Relaxed point defects in As8S9 (P2/c)

Each is one defect in a periodic cell, named by the atoms that it adds and removes. Nearby atoms may have rearranged, and its site needn't be the most stable one. Unless it was free, the lattice is the bulk crystal's, which may come from another functional.

Mn in place of one As atom (As31MnS36, charge -2, atomic moments summing to 3.9 μB), loosely relaxed in r2SCAN+rVV10:
68
Lattice="7.829 0 8.9054 1.9837 9.7436 -8.9626 -1.9837 9.7436 8.9626" pbc="T T T"
S 1.776 10.768 -6.744
As 1.461 12.001 -4.872
S 2.623 6.945 -3.301
As 4.229 10.25 -2.953
S 0.753 4.374 -2.626
S 0.444 8.978 -1.895
As 6.452 9.967 -1.695
As 2.148 5.698 -1.462
S 3.145 11.567 -1.502
As 1.99 15.197 -1.487
As 0.449 17.096 -0.605
As 0.391 7.297 -0.391
As 4.634 12.874 -0.424
S 3.98 8.091 -0.102
S 6.06 11.23 0.131
As 5.509 6.581 0.585
S 1.544 3.792 1.183
S 1.558 13.052 1.242
As 3.338 9.328 1.684
S 6.768 8.006 1.78
S 4.41 5.208 1.997
S -0.376 10.538 2.128
S 4.521 15.301 2.3
S 2.009 7.877 2.747
S 2.001 17.908 2.858
As 5.471 9.317 3.128
As 0.897 13.829 3.248
Mn 0.76 4.496 3.335
S 7.233 12.659 3.334
As 3.096 6.076 3.606
As -0.636 11.855 3.937
As 3.425 16.477 3.884
S 2.89 1.892 4.342
S 2.793 11.26 4.262
S 4.921 18.042 4.531
S 4.842 8.026 4.775
As 4.314 12.817 4.927
As 8.495 7.891 5.06
As 4.529 3.225 5.151
S 0.547 6.33 5.451
As 6.994 5.836 5.551
As 6.802 15.299 5.651
As 2.263 9.915 5.996
S 5.692 11.385 5.995
S 5.796 1.598 6.069
S -1.34 8.747 6.627
S 8.264 13.845 6.559
S 3.277 13.982 6.556
S 3.603 4.35 6.875
As 4.476 9.97 7.238
S 0.992 11.292 7.262
S 6.314 16.243 7.63
S 6.393 6.338 7.658
As 2.301 12.822 8.272
S 1.825 8.072 8.794
S 3.877 11.358 8.971
As 7.55 12.029 9.362
As 7.633 2.585 9.475
As 3.475 6.702 9.547
As 5.813 13.773 10.235
As 5.685 4.094 10.414
As 1.165 9.495 10.435
S 4.693 8.329 10.504
S 6.834 5.792 11.244
S 7.191 15.214 11.286
As 3.361 9.65 11.72
S 5.253 12.719 12.13
As 6.447 7.365 13.71

Mn in place of one As atom (As31MnS36, charge -4), loosely relaxed in r2SCAN+rVV10:
68
Lattice="7.829 0 8.9054 1.9837 9.7436 -8.9626 -1.9837 9.7436 8.9626" pbc="T T T"
S 1.511 10.665 -6.615
As 1.409 12.177 -4.895
S 2.653 6.808 -3.079
As 3.936 10.705 -3.148
S 0.55 4.403 -2.386
As 6.141 10.147 -1.986
S 0.587 9.038 -1.753
As 1.957 15.083 -1.558
S 2.994 11.811 -1.486
As 2.028 5.622 -1.217
As 0.696 17.222 -0.886
As 4.579 13.02 -0.411
As 0.361 7.381 -0.187
S 4.147 8.099 -0.02
S 5.953 11.284 -0.04
As 5.587 6.493 0.653
S 1.523 3.407 1.276
S 1.62 12.717 1.339
S 4.322 5.017 1.715
As 3.417 9.266 1.776
S 6.774 7.755 2.13
S -0.356 15.216 2.116
S -0.421 5.464 2.211
S 4.483 15.312 2.401
S 2.039 7.836 2.754
S 2.14 18.076 2.923
As 5.55 9.293 3.242
S 7.198 12.91 3.246
As 0.989 13.796 3.204
As 2.89 5.739 3.425
Mn 1.055 4.191 3.468
As 3.494 16.591 3.967
As -0.773 12.079 4.063
S 2.547 2.714 4.153
S 2.805 11.222 4.292
S 5.094 18.074 4.53
S 4.871 8.187 5.041
As 4.228 12.849 4.998
As 4.435 3.654 5.14
S 0.606 5.727 5.153
As 8.635 7.914 5.238
As 6.939 5.994 5.7
As 6.727 15.306 5.687
S 5.525 1.798 5.802
As 2.362 9.786 5.984
S 5.707 11.488 6.022
S -0.978 8.554 6.132
S 3.156 13.942 6.635
S 8.031 13.836 6.79
S 3.555 4.607 6.989
As 4.608 9.869 7.111
S 0.983 11.083 7.235
S 6.427 16.601 7.522
S 6.328 6.563 7.78
As 2.189 12.668 8.33
S 1.949 8.071 8.839
S 3.877 11.36 8.994
As 7.595 2.276 9.483
As 7.535 11.82 9.504
As 3.514 6.609 9.618
As 5.967 13.801 10.098
As 5.848 4.103 10.282
S 4.843 8.194 10.496
As 1.388 9.569 10.453
S 7.25 10.543 11.33
As 3.617 9.629 11.706
S 5.241 13.06 12.088
As 6.563 6.972 13.411

Mn in place of one As atom (As31MnS36, charge -3, atomic moments summing to 3.4 μB), relaxed in r2SCAN+rVV10:
68
Lattice="7.829 0 8.9054 1.9837 9.7436 -8.9626 -1.9837 9.7436 8.9626" pbc="T T T"
S 1.525 10.495 -6.127
Mn 1.787 12.269 -4.539
S 2.542 6.342 -3.287
As 4.074 10.135 -3.192
S 2.643 11.618 -2.357
As 6.126 10.211 -1.649
As 1.939 5.526 -1.274
As 1.782 15.559 -1.083
As 4.255 13.364 -0.799
As 0.332 7.464 -0.566
As 0.29 17.643 -0.623
S 3.803 8.184 -0.213
S 5.464 11.607 -0.007
As 5.446 6.752 0.414
S 1.544 3.114 1.237
S 1.637 12.685 1.157
S 6.753 8.297 1.418
As 3.259 9.478 1.578
S -0.35 15.172 1.973
S 4.551 5.499 2.059
S -0.311 5.634 2.133
S 4.503 15.1 2.322
S -0.477 10.492 2.378
S 2.073 8.044 2.838
As 5.504 9.551 2.809
S 2.083 17.732 2.872
As 1.077 13.787 3.035
As 1.251 4.34 3.118
As 3.454 6.521 3.772
S 7.48 13.259 3.821
As 3.469 16.307 3.946
As -0.599 12.048 3.998
S 2.93 1.628 4.068
S 2.871 11.301 4.307
S 5.007 8.122 4.47
S 4.923 17.907 4.612
As 8.487 7.302 4.848
As 4.388 3.157 4.892
As 4.459 12.809 4.93
As 6.835 5.514 5.746
S 0.51 6.355 5.814
As 6.718 15.477 5.836
S 5.804 11.27 5.892
S 5.604 1.702 6.094
As 2.318 9.963 6.076
S -1.381 8.99 6.4
S 3.469 4.497 6.509
S 8.346 8.781 6.521
S 3.452 13.842 6.725
S 8.259 4.107 6.767
S 8.041 14.129 7.07
As 4.566 9.957 7.237
S 1.093 11.222 7.502
S 6.249 6.523 7.659
S 6.183 16.746 7.677
As 2.436 12.724 8.493
S 2.001 7.953 8.814
S 4.014 11.229 9.079
As 7.538 11.743 9.426
As 3.534 6.426 9.572
As 7.387 2.021 9.942
As 5.965 13.715 10.056
As 1.323 9.325 10.484
S 4.803 8.024 10.6
As 5.883 4.083 10.691
As 3.515 9.43 11.781
S 5.356 12.989 12.098
As 6.542 7.332 13.789

Mn in place of one As atom (As31MnS36, charge +1, atomic moments summing to 3.2 μB), relaxed in r2SCAN+rVV10:
68
Lattice="7.829 0 8.9054 1.9837 9.7436 -8.9626 -1.9837 9.7436 8.9626" pbc="T T T"
S 1.32 11.114 -5.061
Mn 1.55 13.144 -4.021
S 2.68 6.673 -3.261
As 4.2 10.296 -3.325
S 0.562 4.331 -2.358
S 0.553 9.04 -2.331
S 2.901 11.886 -2.242
As 6.157 10.052 -1.678
As 1.98 5.736 -1.337
As 1.754 15.239 -1.217
As 4.265 13.156 -0.865
As 0.551 17.472 -0.758
As 0.335 7.621 -0.611
S 3.794 8.178 -0.166
S 5.439 11.436 -0.03
As 5.447 6.778 0.494
S 1.607 12.732 1.225
S 1.335 2.469 1.344
S 6.695 8.36 1.525
As 3.144 9.479 1.562
As 9.078 11.455 1.617
S -0.092 5.402 1.772
S 4.572 5.541 2.168
S 4.548 15.073 2.273
S -0.454 10.445 2.388
As 5.364 9.636 2.806
S 2.167 17.733 2.772
As 1.345 4.094 2.896
S 2.036 8.022 2.878
As 0.979 13.786 3.114
S 7.445 13.73 3.78
As 3.519 6.65 3.853
As 3.494 16.277 3.878
As -0.66 11.982 4.026
S 3.256 1.802 4.109
S 2.773 11.254 4.343
S 4.981 8.234 4.534
S 4.997 17.841 4.552
As 8.659 7.645 4.835
As 4.767 3.164 5.122
As 4.231 12.821 5.059
S 0.314 5.774 5.53
As 6.985 5.784 5.562
S 5.701 11.4 6.004
As 6.495 15.474 5.961
As 2.367 9.835 6.059
S -1.133 8.659 6.174
S 5.782 1.551 6.319
S 3.595 4.433 6.595
S 3.18 13.904 6.757
S 7.858 13.922 7.014
As 4.578 9.95 7.307
S 1.03 11.102 7.347
S 6.3 6.664 7.513
S 6.305 16.749 7.8
As 2.28 12.647 8.405
S 2.036 7.871 8.734
S 3.935 11.24 9.05
As 3.587 6.419 9.531
As 7.547 11.726 9.465
As 5.913 13.665 10.088
As 1.445 9.286 10.401
S 4.893 7.965 10.501
As 5.948 4.036 10.551
S 7.37 15.147 10.959
As 3.628 9.361 11.723
S 5.289 12.871 12.087
As 6.32 6.984 13.65

Mn in place of one As atom (As31MnS36, charge -1, atomic moments summing to 4.5 μB), loosely relaxed in r2SCAN+rVV10:
68
Lattice="7.829 0 8.9054 1.9837 9.7436 -8.9626 -1.9837 9.7436 8.9626" pbc="T T T"
S 1.662 10.627 -6.765
As 1.188 11.762 -4.873
S 2.671 6.782 -3.201
As 4.119 10.182 -2.969
S 0.752 4.254 -2.478
S 0.453 8.903 -1.95
As 6.355 9.935 -1.739
As 2.016 15.107 -1.604
S 3.061 11.546 -1.539
As 2.104 5.633 -1.33
As 0.565 17.044 -0.664
As 4.56 12.879 -0.495
As 0.348 7.303 -0.363
S 3.92 8.164 -0.114
S 5.991 11.236 0.068
As 5.493 6.673 0.515
As -0.128 2.512 0.613
S 1.56 13.137 1.205
S 1.535 3.73 1.413
S 6.851 8.123 1.561
As 3.418 9.486 1.647
S -0.273 10.572 2.12
S 4.576 5.447 2.181
S 4.589 15.25 2.321
S 2.167 8.066 2.867
As 5.638 9.435 2.927
S 1.982 17.754 2.86
S 7.057 12.567 3.204
As 0.921 13.894 3.224
Mn 0.382 4.275 3.465
As 3.53 6.554 3.837
As -0.546 11.874 3.937
As 3.442 16.378 3.905
S 2.755 1.818 4.321
S 2.821 11.306 4.334
S 5.019 8.06 4.623
S 4.861 18.005 4.571
As 4.348 12.832 5.032
As 4.433 3.136 5.063
As 8.576 7.723 5.068
S 0.555 6.213 5.301
As 7.048 5.689 5.616
As 6.775 15.359 5.618
S 5.711 1.545 6.02
As 2.257 9.989 6.085
S 5.699 11.33 6.065
S 8.214 13.837 6.46
S -1.23 8.704 6.566
S 3.331 13.992 6.683
S 3.54 4.307 6.775
As 4.465 9.98 7.36
S 1.013 11.346 7.373
S 6.376 16.288 7.62
S 6.372 6.322 7.658
As 2.342 12.854 8.391
S 1.867 8.001 8.815
S 3.893 11.35 9.065
As 7.572 12.061 9.351
As 3.555 6.699 9.612
As 5.637 3.98 10.292
As 5.809 13.76 10.271
As 1.104 9.385 10.446
S 4.671 8.383 10.598
S 6.692 5.711 11.188
S 7.162 15.237 11.296
As 3.256 9.652 11.779
S 5.309 12.691 12.174
As 6.471 7.355 13.649

Mn in place of one As atom (As31MnS36, charge +3, atomic moments summing to 1.6 μB), relaxed in r2SCAN+rVV10:
68
Lattice="7.829 0 8.9054 1.9837 9.7436 -8.9626 -1.9837 9.7436 8.9626" pbc="T T T"
As 1.451 11.293 -5.589
S 2.619 6.853 -3.242
As 4.226 10.102 -2.875
S 0.499 13.709 -1.931
As 6.4 9.815 -1.563
S 3.058 11.39 -1.462
As 1.966 5.707 -1.423
As 1.997 14.921 -0.788
As 0.225 7.402 -0.462
As 0.74 16.996 -0.387
As 4.474 12.719 -0.348
S 3.75 8.057 0.038
S 5.93 11.104 0.242
As 5.254 6.568 0.816
S 1.448 3.609 1.302
S 9.378 10.41 1.287
S 1.563 12.962 1.322
As 3.205 9.484 1.713
S 6.645 8.044 1.784
S 4.403 15.441 2.092
S -0.5 10.658 2.396
S 4.254 5.453 2.527
Mn -0.253 3.955 2.68
S 2.083 18.089 2.944
S 1.955 8.177 3.046
As 5.419 9.509 2.975
S 7.499 12.738 3.137
As 0.931 14.016 3.221
As 3.446 16.522 3.841
As -0.71 12.169 4.047
As 3.313 6.734 4.126
S 0.628 4.957 4.416
S 2.815 11.521 4.35
S 2.91 1.814 4.502
S 5.03 17.906 4.628
As -0.857 6.61 4.747
S 4.867 8.262 4.772
As 4.387 12.998 5.021
As 8.545 7.869 5.068
As 4.54 3.118 5.351
As 6.912 5.873 5.521
As 7.018 15.112 5.865
As 2.252 10.237 6.123
S 5.723 11.507 6.063
S 5.78 1.464 6.28
S 8.394 4.374 6.347
S 0.225 7.12 6.702
S 3.455 14.237 6.67
S 8.247 9.059 6.933
S 3.56 4.226 7.052
As 4.462 10.187 7.38
S 1.05 11.667 7.373
S 6.642 16.621 7.474
S 6.213 6.503 7.556
As 2.459 13.12 8.375
S 1.856 8.547 8.943
As 7.711 2.567 9.036
S 3.94 11.579 9.096
As 3.405 7.012 9.493
As 7.464 12.004 9.528
As 5.544 3.925 9.938
As 5.855 13.941 10.215
S 4.756 8.464 10.555
As 1.347 9.814 10.744
S 6.466 5.76 10.817
S 7.309 15.413 11.135
As 3.556 9.683 11.993
S 5.209 13.074 12.168

Hf in place of one As atom (As31HfS36, charge -1), loosely relaxed in r2SCAN+rVV10:
68
Lattice="7.829 0 8.9054 1.9837 9.7436 -8.9626 -1.9837 9.7436 8.9626" pbc="T T T"
S 1.382 10.842 -5.455
Hf 1.858 12.869 -4.07
S 2.491 6.172 -3.308
As 3.888 10.247 -2.988
S 2.252 11.472 -2.041
As 5.983 10.335 -1.52
As 1.809 5.589 -1.243
As 1.84 15.253 -1.228
As 0.648 17.518 -0.906
As 0.337 7.678 -0.762
As 4.388 13.598 -0.585
S 3.816 8.241 -0.247
S 5.53 11.75 0.166
As 5.56 6.908 0.352
S 1.444 2.638 1.209
S 1.639 12.623 1.183
As 9.216 11.492 1.305
S 6.754 8.485 1.441
As 3.185 9.483 1.53
S -0.187 5.489 1.594
S -0.288 15.172 1.809
S 4.721 5.57 1.941
S 4.498 14.992 2.511
S -0.52 10.553 2.569
As 1.318 4.297 2.751
S 2.079 7.967 2.772
As 5.398 9.641 2.8
S 2.109 17.644 2.813
As 1.095 13.839 2.989
As 3.567 6.527 3.662
S 7.577 13.659 3.723
As 3.473 16.316 4.022
As -0.609 12.215 4.075
S 5 8.131 4.439
S 2.86 11.216 4.373
S 2.435 2.134 4.491
As 8.482 7.133 4.72
S 4.864 17.975 4.677
As 4.28 3.428 5.078
As 4.362 12.743 5.108
S 0.533 5.764 5.561
As 6.64 15.504 5.749
As 6.755 5.551 5.781
S -1.013 8.682 6.013
S 5.382 1.749 6.059
As 2.426 9.769 6.064
S 5.777 11.284 6.068
S 8.4 8.789 6.214
S 3.692 4.76 6.776
S 3.276 13.844 6.773
S 8.074 4.153 6.936
S 7.97 13.933 6.863
S 1.081 11.045 7.336
As 4.602 9.883 7.384
S 6.205 6.773 7.591
S 6.421 16.765 7.621
As 2.308 12.606 8.402
S 2.118 7.672 8.807
S 3.942 11.198 9.096
As 7.522 11.657 9.538
As 3.638 6.139 9.728
As 5.981 13.7 10.042
As 1.375 9.128 10.376
As 5.929 4.029 10.468
S 4.834 8.049 10.759
As 3.49 9.431 11.802
S 5.36 13.14 12.124
As 6.58 6.956 13.517

Hf in place of one As atom (As31HfS36, charge +1), loosely relaxed in r2SCAN+rVV10:
68
Lattice="7.829 0 8.9054 1.9837 9.7436 -8.9626 -1.9837 9.7436 8.9626" pbc="T T T"
S 1.501 10.909 -5.323
Hf 2.161 12.974 -4.056
S 2.433 6.324 -3.303
As 4.124 9.91 -3.038
S 2.747 11.356 -1.877
As 6.294 10.065 -1.732
As 1.984 15.362 -1.359
As 1.808 5.681 -1.232
As 4.103 12.899 -0.79
As 0.48 17.381 -0.76
As 0.284 7.702 -0.663
S 3.889 8.227 -0.194
S 5.672 11.496 -0.089
As 5.63 6.927 0.471
S 1.517 12.751 1.208
S 1.634 2.721 1.308
S 6.825 8.579 1.46
As 3.245 9.534 1.545
S -0.016 5.523 1.699
S 4.85 5.672 2.147
S 4.519 15.041 2.266
S -0.527 10.533 2.509
As 1.564 4.4 2.817
S 2.163 8.061 2.834
As 5.464 9.769 2.787
S 2.068 17.659 2.797
As 0.97 13.858 3.093
As 3.694 6.715 3.805
S 7.813 13.682 3.776
As 3.431 16.223 3.871
As -0.669 12.107 4.109
S 2.551 1.639 4.227
S 2.812 11.348 4.337
S 5.099 8.347 4.501
S 4.918 17.801 4.569
As 4.207 3.102 4.832
As 8.407 7.278 4.759
As 4.304 12.88 5.059
S 0.472 6.112 5.438
As 6.731 15.312 5.744
As 6.704 5.603 5.818
S 5.541 1.682 5.924
As 2.341 9.942 6.044
S 5.732 11.445 6.036
S 2.846 4.254 6.288
S -1.321 8.759 6.258
S 8.306 8.878 6.342
S 8.251 13.849 6.813
S 3.275 13.99 6.751
S 8.088 4.237 6.928
As 4.552 10.012 7.31
S 1.048 11.23 7.348
S 6.155 6.788 7.64
S 6.379 16.389 7.708
As 2.331 12.76 8.4
S 1.962 7.9 8.734
S 3.917 11.28 9.072
As 3.495 6.417 9.522
As 7.432 11.744 9.533
As 5.839 13.713 10.167
As 7.431 1.798 10.391
As 1.307 9.252 10.429
As 6.106 4.057 10.531
S 4.779 7.988 10.51
S 7.348 15.195 10.929
As 3.506 9.35 11.739
S 5.265 13.007 12.218
As 6.393 7.147 13.609

Hf in place of one As atom (As31HfS36, charge +3), loosely relaxed in r2SCAN+rVV10:
68
Lattice="7.829 0 8.9054 1.9837 9.7436 -8.9626 -1.9837 9.7436 8.9626" pbc="T T T"
S 1.703 11.121 -5.233
Hf 2.408 13.153 -3.873
S 2.481 6.44 -3.439
As 4.138 9.955 -3.072
S 0.472 13.803 -2.071
S 2.74 11.378 -1.865
As 6.283 9.999 -1.687
As 1.855 5.784 -1.39
As 1.962 15.318 -1.178
As 0.28 7.782 -0.83
As 4.093 12.859 -0.658
As 0.366 17.289 -0.588
S 3.567 8.298 -0.123
S 5.658 11.404 -0.007
As 4.861 6.582 0.389
S 1.866 2.715 1.168
S 1.486 12.748 1.209
S 0.257 5.733 1.497
S 6.434 7.669 1.534
As -0.216 1.908 1.571
As 3.27 9.676 1.706
S 4.562 15.041 2.23
S 3.859 5.414 2.368
As 1.7 4.437 2.542
As 5.556 9.378 2.743
S 2.164 17.684 2.813
S 1.956 8.347 2.964
As 0.965 13.823 3.122
S 8.162 13.948 3.783
As 3.501 16.206 3.866
As 3.229 6.933 4.127
As -0.71 12.073 4.089
S 2.695 1.743 4.29
S 2.841 11.33 4.309
As 8.407 7.305 4.64
S 4.998 8.189 4.571
S 5.005 17.771 4.573
As 4.378 3.119 5.019
As 4.385 12.841 4.961
S 0.477 6.157 5.631
As 6.768 5.564 5.739
As 6.726 15.285 5.808
S 5.798 11.4 5.937
S 5.628 1.625 6.088
As 2.395 9.962 6.067
S 8.239 8.945 6.174
S 2.871 4.239 6.415
S -1.373 8.727 6.48
S 3.389 14.004 6.645
S 8.217 4.241 6.821
As 4.629 10.02 7.29
S 1.134 11.303 7.322
S 6.193 6.741 7.562
S 6.289 16.255 7.777
As 2.485 12.813 8.321
S 1.994 7.91 8.728
S 4.02 11.313 9.031
As 3.537 6.436 9.499
As 7.371 11.807 9.493
As 5.807 13.778 10.192
As 1.409 9.262 10.443
As 6.39 4.237 10.546
S 4.865 7.963 10.488
S 7.354 15.201 10.993
S 7.219 10.553 11.341
As 3.616 9.321 11.746
S 5.226 13.016 12.218
As 6.379 7.178 13.759

Hf in place of one As atom (As31HfS36, atomic moments summing to 0.5 μB), loosely relaxed in r2SCAN+rVV10:
68
Lattice="7.829 0 8.9054 1.9837 9.7436 -8.9626 -1.9837 9.7436 8.9626" pbc="T T T"
S 1.445 10.8 -5.493
Hf 1.909 12.838 -4.158
S 2.456 6.29 -3.302
As 3.945 10.186 -3.052
S 2.534 11.599 -2.022
As 6.124 10.152 -1.701
As 1.919 15.16 -1.299
As 1.779 5.651 -1.249
As 0.65 17.35 -0.81
As 0.27 7.7 -0.715
As 4.427 13.271 -0.494
S 3.845 8.203 -0.257
S 5.647 11.478 0.063
As 5.566 6.867 0.389
S 1.461 2.689 1.156
S 1.603 12.681 1.219
S 6.778 8.458 1.439
As 3.211 9.477 1.498
S -0.203 5.501 1.615
S -0.353 15.192 1.942
S 4.738 5.567 2.016
S 4.523 15.142 2.429
S -0.521 10.543 2.534
As 1.351 4.319 2.723
S 2.096 7.99 2.766
As 5.42 9.651 2.766
S 2.121 17.799 2.877
As 1.048 13.84 3.065
As 3.592 6.585 3.699
S 7.586 13.601 3.71
As 3.475 16.381 3.995
As -0.652 12.16 4.092
S 2.537 1.997 4.348
S 2.819 11.244 4.334
S 5.014 8.198 4.448
As 8.445 7.258 4.746
S 4.968 17.955 4.65
As 4.297 12.805 5.036
As 4.277 3.345 5.063
S 0.539 5.78 5.498
As 6.727 5.604 5.763
As 6.693 15.404 5.76
S 5.49 1.701 5.983
As 2.401 9.826 6.048
S 5.744 11.38 6.006
S -1.04 8.62 6.155
S 8.332 8.871 6.297
S 3.239 13.907 6.714
S 3.525 4.568 6.801
S 8.06 13.837 6.827
S 8.069 4.209 6.888
As 4.595 9.973 7.332
S 1.066 11.105 7.326
S 6.153 6.779 7.589
S 6.436 16.586 7.672
As 2.296 12.681 8.367
S 2.043 7.893 8.836
S 3.941 11.278 9.059
As 7.499 11.715 9.538
As 3.592 6.45 9.686
As 5.938 13.73 10.101
As 7.269 1.761 10.23
As 5.938 4.013 10.457
As 1.373 9.325 10.463
S 4.849 8.073 10.644
As 3.547 9.466 11.81
S 5.312 13.085 12.156
As 6.565 6.983 13.563

Hf in place of one As atom (As31HfS36, charge +2, atomic moments summing to 0.6 μB), loosely relaxed in r2SCAN+rVV10:
68
Lattice="7.829 0 8.9054 1.9837 9.7436 -8.9626 -1.9837 9.7436 8.9626" pbc="T T T"
S 1.577 10.981 -5.247
Hf 2.252 13.064 -3.937
S 2.439 6.311 -3.36
As 4.11 9.935 -3.044
S 2.713 11.359 -1.857
As 6.28 10.065 -1.731
As 1.821 5.686 -1.29
As 1.985 15.37 -1.303
As 0.306 7.727 -0.734
As 4.075 12.892 -0.729
As 0.477 17.397 -0.747
S 3.811 8.229 -0.214
S 5.665 11.49 -0.069
As 5.469 6.822 0.429
S 1.674 2.713 1.224
S 1.516 12.697 1.211
S 6.765 8.375 1.441
As 3.232 9.557 1.538
S -0.007 5.619 1.657
S -0.431 15.196 2.008
S 4.589 5.596 2.124
S 4.527 15.053 2.248
As 1.526 4.395 2.669
As 5.471 9.662 2.757
S 2.103 17.683 2.804
S 2.117 8.123 2.856
As 0.995 13.836 3.084
As 3.593 6.73 3.832
S 7.899 13.739 3.838
As 3.451 16.225 3.872
As -0.682 12.13 4.114
S 2.567 1.7 4.253
S 2.83 11.317 4.31
S 5.076 8.277 4.497
S 4.945 17.802 4.566
As 8.39 7.237 4.731
As 4.241 3.136 4.889
As 4.339 12.842 5.004
S 0.446 6.098 5.466
As 6.707 5.559 5.831
As 6.7 15.314 5.804
S 5.554 1.69 5.956
As 2.373 9.934 6.043
S 5.761 11.416 5.999
S 2.815 4.251 6.335
S -1.327 8.767 6.268
S 8.289 8.882 6.265
S 3.326 13.974 6.694
S 8.113 4.202 6.921
S 8.255 13.851 6.867
As 4.591 9.999 7.3
S 1.084 11.242 7.323
S 6.176 6.771 7.642
S 6.362 16.397 7.75
As 2.389 12.768 8.354
S 1.969 7.928 8.726
S 3.957 11.287 9.045
As 3.497 6.449 9.515
As 7.403 11.738 9.54
As 5.852 13.744 10.164
As 1.344 9.272 10.436
As 7.454 1.821 10.478
S 4.811 7.997 10.496
As 6.139 4.106 10.598
S 7.256 10.541 11.43
As 3.547 9.355 11.739
S 5.264 13.064 12.219
As 6.354 7.141 13.642

Ru in place of one As atom (As31RuS36, charge -1), loosely relaxed in r2SCAN+rVV10:
68
Lattice="7.829 0 8.9054 1.9837 9.7436 -8.9626 -1.9837 9.7436 8.9626" pbc="T T T"
S 1.559 10.531 -6.483
As 1.417 12.143 -4.909
As 0.927 7.66 -4.071
S 2.822 6.74 -3.308
S 0.772 4.269 -2.57
As 3.999 10.523 -2.624
S 0.58 8.946 -2.27
S 2.624 11.931 -1.631
As 2.14 5.666 -1.46
As 1.858 15.126 -1.18
As 5.945 10.592 -0.996
As 0.411 7.427 -0.622
As 0.475 17.36 -0.589
Ru 3.451 13.588 -0.157
S 3.832 8.071 -0.065
As 5.382 6.577 0.645
S 5.049 11.905 0.569
S 1.631 2.98 1.142
S 1.847 12.599 1.313
As 3.227 9.403 1.649
S 4.557 14.984 1.571
S 6.715 8.073 1.666
S -0.406 5.408 1.909
S -0.278 15.094 2.009
S -0.378 10.435 2.224
S 4.452 5.385 2.309
S 2.096 17.676 2.603
As 5.448 9.456 2.901
As 1.074 4.114 3.005
S 2.029 7.977 2.984
S 7.343 13.012 3.193
As 1.061 13.711 3.155
As 3.417 16.026 3.366
As -0.626 11.908 3.924
As 3.426 6.545 3.989
S 2.911 11.272 4.31
S 4.847 17.465 4.387
S 2.921 1.957 4.615
S 4.956 8.096 4.654
As 4.444 12.8 4.957
As 7.127 5.71 5.415
As 4.175 3.578 5.66
S 0.524 6.019 5.695
As 6.682 15.416 5.91
S 5.82 11.336 5.997
As 2.385 9.944 6.067
S -1.189 8.771 6.482
S 3.468 13.998 6.609
S 5.44 2.098 6.8
S 7.95 13.914 6.964
S 2.981 4.676 7.141
As 4.599 9.977 7.306
S 1.151 11.364 7.306
S 6.423 6.442 7.42
S 6.258 16.671 7.73
As 2.51 12.85 8.313
S 2.032 8.197 8.689
S 4.032 11.338 9.024
As 3.711 6.77 9.225
As 7.701 11.751 9.342
As 7.558 1.955 9.482
As 6.068 13.661 9.999
As 5.902 3.918 10.07
As 1.382 9.428 10.476
S 4.86 8.155 10.56
As 3.493 9.315 11.909
S 5.365 12.865 11.985
As 6.582 7.137 13.836

Ru in place of one As atom (As31RuS36, charge +1), loosely relaxed in r2SCAN+rVV10:
68
Lattice="7.829 0 8.9054 1.9837 9.7436 -8.9626 -1.9837 9.7436 8.9626" pbc="T T T"
Ru 1.495 12.563 -3.98
S 2.55 6.437 -3.236
As 4.34 10.05 -3.25
S 0.621 14.046 -2.44
S 2.878 11.602 -2.334
S 0.542 4.091 -2.12
As 6.342 10.086 -1.686
As 2.052 15.548 -1.349
As 1.997 5.56 -1.246
As 4.17 13.029 -0.975
As 0.332 7.41 -0.457
As 0.262 17.229 -0.545
S 3.781 8.186 -0.225
S 5.507 11.458 -0.083
As 5.359 6.707 0.439
S 1.549 12.953 1.085
S 6.7 8.199 1.475
As 3.221 9.498 1.531
S 1.513 3.122 1.615
S 4.421 5.489 2.103
S -0.421 10.555 2.171
S 4.41 15.126 2.215
S -0.535 5.514 2.421
S 2.029 8.102 2.828
As 5.437 9.506 2.797
S 2.11 17.836 2.771
As 0.978 13.865 3.058
S 8.844 11.017 3.254
S 7.497 12.561 3.476
As 0.895 4.172 3.703
As 3.431 6.624 3.784
As -0.582 11.963 3.917
As 3.414 16.336 3.851
S 3.136 1.596 4.08
S 2.89 11.386 4.288
S 4.961 8.128 4.514
S 4.964 17.834 4.552
As 4.551 3.151 4.936
As 8.452 7.341 4.954
As 4.458 12.819 5.054
As 6.968 15.526 5.48
S 0.649 6.776 5.701
As 6.873 5.463 5.835
As 2.303 10.037 6.005
S 5.782 11.265 6.018
S 5.762 1.683 6.15
S 3.369 4.387 6.44
S 8.27 8.775 6.674
S 3.493 13.978 6.728
As 4.521 9.882 7.266
S 1.118 11.377 7.356
S 6.294 16.181 7.503
S 6.268 6.417 7.769
As 2.518 12.787 8.398
S 1.96 8.056 8.755
S 4.03 11.224 9.023
As 7.494 11.949 9.324
As 3.442 6.513 9.501
As 7.545 2.136 9.921
As 5.826 13.775 10.165
As 5.915 4.081 10.417
S 4.819 7.982 10.509
As 1.42 9.429 10.465
S 7.276 15.239 11.061
As 3.613 9.395 11.763
S 5.309 12.858 12.144
As 6.572 7.73 13.856
S 6.26 8.998 15.673
